Relaxed crystal structures

Rb2NaHoCl6 (I4/m), relaxed in r2SCAN+rVV10:
{"group": "I4/m", "cell": {"a": 7.304, "c": 10.714}, "sites": [["Rb", "4d", 0, 0.5, 0.25], ["Na", "2a", 0, 0, 0], ["Ho", "2b", 0, 0, 0.5], ["Cl", "4e", 0, 0, 0.2559], ["Cl", "8h", 0.1979, 0.3114, 0]]}

Rb2LiYCl6 (I4/m), relaxed in r2SCAN+rVV10:
{"group": "I4/m", "cell": {"a": 7.173, "c": 10.436}, "sites": [["Rb", "4d", 0, 0.5, 0.25], ["Li", "2a", 0, 0, 0], ["Y", "2b", 0, 0, 0.5], ["Cl", "4e", 0, 0, 0.2485], ["Cl", "8h", 0.2046, 0.2863, 0]]}

Rb2LiScCl6 (Fm-3m), relaxed in r2SCAN+rVV10:
{"group": "Fm-3m", "cell": {"a": 10.008}, "sites": [["Rb", "8c", 0.25, 0.25, 0.25], ["Li", "4b", 0.5, 0.5, 0.5], ["Sc", "4a", 0, 0, 0], ["Cl", "24e", 0.2473, 0, 0]]}

Rb2CaMgCl6 (I4/m), relaxed in r2SCAN+rVV10:
{"group": "I4/m", "cell": {"a": 7.194, "c": 10.394}, "sites": [["Rb", "4d", 0, 0.5, 0.25], ["Mg", "2a", 0, 0, 0], ["Ca", "2b", 0, 0, 0.5], ["Cl", "4e", 0, 0, 0.2409], ["Cl", "8h", 0.2005, 0.2796, 0]]}

Rb2LiLuCl6 (I4/m), relaxed in r2SCAN+rVV10:
{"group": "I4/m", "cell": {"a": 7.149, "c": 10.281}, "sites": [["Rb", "4d", 0, 0.5, 0.25], ["Li", "2a", 0, 0, 0], ["Lu", "2b", 0, 0, 0.5], ["Cl", "4e", 0, 0, 0.2498], ["Cl", "8h", 0.2182, 0.2775, 0]]}

Rb2CaMgCl6 (P-3m1), relaxed in r2SCAN+rVV10:
{"group": "P-3m1", "cell": {"a": 7.091, "c": 6.529}, "sites": [["Rb", "2d", "1/3", "2/3", 0.8047], ["Mg", "1a", 0, 0, 0], ["Ca", "1b", 0, 0, 0.5], ["Cl", "6i", 0.164, 0.836, 0.2273]]}
